Relaxed structures from a DFT study of In on Si's site in SiC (P63mc); 4H polytype, on the Si site with 4 C at 1.89 to 1.90 Å

They can include metastable forms, forms that only their symmetry keeps from distorting, and reference structures, such as a clean host or a free molecule. Many lattices were held, and may come from another functional. Learned potentials proposed many of the starting structures, and made any amorphous part.

A supercell with the defect (80 C, 1 In and 79 Si atoms, charge -1), relaxed in r2SCAN:
160
Lattice="-6.1558 10.6622 0 7.6948 -2.6655 -10.0772 -12.3116 -5.3311 0" pbc="T T T"
Si 4.618 -2.664 -10.076
Si 3.079 -0.001 -10.075
Si -6.158 -0.002 -10.036
Si -3.075 0 -10.034
Si -4.616 2.667 -10.035
C -6.155 -5.327 -8.191
C -3.078 -5.329 -8.19
C -7.703 -2.664 -8.197
C -4.614 -2.658 -8.199
C -1.539 -2.664 -8.187
C 1.533 -2.663 -8.196
C 4.615 -2.664 -8.19
C -9.237 -0.006 -8.197
C -6.175 -0.011 -8.152
C 0.002 -0.001 -8.185
C 3.078 -0.001 -8.188
C -10.77 2.665 -8.191
C -7.688 2.666 -8.199
C -1.54 2.666 -8.188
C 1.537 2.666 -8.188
C -6.156 5.333 -8.187
C -3.081 5.329 -8.194
C -0.003 5.332 -8.189
C -3.057 -0.008 -8.148
C -4.615 2.687 -8.15
Si -4.617 -6.218 -7.556
Si -3.081 -3.551 -7.559
Si -0.005 -3.555 -7.559
Si -6.156 -3.539 -7.574
Si 1.539 -0.889 -7.557
Si 4.618 -0.887 -7.554
Si -9.223 1.771 -7.573
Si -0.002 1.777 -7.557
Si 3.077 1.776 -7.558
Si -7.696 4.441 -7.56
Si -1.542 4.444 -7.558
Si 1.536 4.444 -7.558
Si -3.089 7.104 -7.572
Si 0 7.109 -7.555
Si -7.704 -0.893 -7.545
Si -4.616 -0.885 -7.548
Si -1.531 -0.892 -7.538
Si -6.155 1.777 -7.549
Si -3.077 1.779 -7.545
Si -4.62 4.451 -7.541
C -7.695 -6.219 -5.663
C -9.235 -3.554 -5.663
C -3.083 -3.552 -5.664
C -6.156 -3.525 -5.698
C -10.775 -0.887 -5.663
C -7.701 -0.89 -5.657
C -4.613 -0.881 -5.657
C 1.538 -0.89 -5.662
C -12.313 1.779 -5.663
C -9.212 1.765 -5.698
C -6.152 1.777 -5.658
C -3.073 1.781 -5.653
C 0 1.778 -5.661
C -10.774 4.444 -5.665
C -7.698 4.441 -5.664
C -4.624 4.445 -5.652
C -1.542 4.445 -5.662
C -6.167 7.106 -5.664
C -3.105 7.096 -5.697
C -1.533 -0.891 -5.648
Si -6.155 -5.294 -5.054
Si -10.742 2.65 -5.054
Si -1.572 7.98 -5.054
Si -9.23 -5.333 -5.035
Si -10.771 -2.664 -5.037
Si -7.695 -2.661 -5.038
Si -4.619 -2.656 -5.039
Si -1.545 -2.668 -5.033
Si -12.313 0.007 -5.034
Si -9.231 0 -5.038
Si -6.157 0 -5.037
Si -3.073 0.004 -5.033
Si 0.004 0 -5.032
Si -7.689 2.662 -5.04
Si -4.615 2.665 -5.034
Si -1.536 2.67 -5.034
Si -9.24 5.33 -5.036
Si -6.163 5.33 -5.035
Si -3.087 5.331 -5.037
Si -4.627 7.992 -5.042
C -7.709 -2.641 -3.15
C -4.601 -2.628 -3.15
C -9.218 -0.024 -3.15
C -14.047 2.553 -3.23
C -10.581 2.561 -3.232
C -7.654 2.664 -3.151
C -12.308 5.55 -3.232
C -4.663 7.993 -3.153
C -9.232 -5.334 -3.148
C -10.772 -2.666 -3.149
C -12.312 0.006 -3.148
C -6.152 0 -3.15
C -3.068 0.012 -3.146
C 0.001 0.001 -3.146
C -4.609 2.655 -3.147
C -1.532 2.669 -3.147
C -9.238 5.33 -3.149
C -6.165 5.327 -3.148
C -3.102 5.295 -3.15
C -7.709 7.996 -3.146
Si -10.767 -4.445 -2.519
Si -7.688 -4.41 -2.532
Si -12.307 -1.77 -2.519
Si -9.23 -1.776 -2.52
Si -6.157 -1.773 -2.523
Si -3.076 -1.761 -2.518
Si -13.886 0.871 -2.531
Si -10.739 0.879 -2.532
Si -7.69 0.886 -2.523
Si -4.615 0.886 -2.519
Si -1.532 0.896 -2.517
Si -15.424 3.531 -2.533
Si -9.202 3.534 -2.531
Si -6.14 3.549 -2.52
Si -3.081 3.54 -2.519
In -12.314 3.552 -2.514
Si -7.704 6.216 -2.518
Si -4.627 6.214 -2.524
Si -10.775 6.257 -2.533
Si -6.175 8.882 -2.52
C -10.77 -4.442 -0.624
C -12.309 -1.775 -0.624
C -9.232 -1.776 -0.622
C -6.156 -1.776 -0.626
C -13.854 0.891 -0.627
C -10.768 0.895 -0.627
C -7.694 0.889 -0.626
C -4.617 0.888 -0.623
C -1.537 0.891 -0.623
C -15.389 3.548 -0.627
C -9.233 3.551 -0.624
C -6.153 3.553 -0.622
C -3.077 3.551 -0.623
C -13.843 6.219 -0.627
C -10.776 6.22 -0.627
C -7.696 6.219 -0.622
C -4.621 6.217 -0.63
C -9.234 8.888 -0.622
C -6.159 8.885 -0.624
C -12.311 3.553 -0.385
Si -12.31 -5.331 -0.001
Si -13.848 -2.663 0
Si -10.771 -2.665 -0.001
Si -7.694 -2.669 -0.001
Si -12.309 0.01 -0.011
Si -9.236 0.003 -0.001
Si -6.159 0 -0.004
Si -7.697 2.665 0
Si -15.381 5.328 -0.011
Si -9.24 5.328 -0.006
Si -6.158 5.331 -0.001
Si -3.079 5.334 -0.006
Si -10.775 7.992 -0.004
Si -7.697 7.996 0.001
Si -4.616 7.994 -0.006
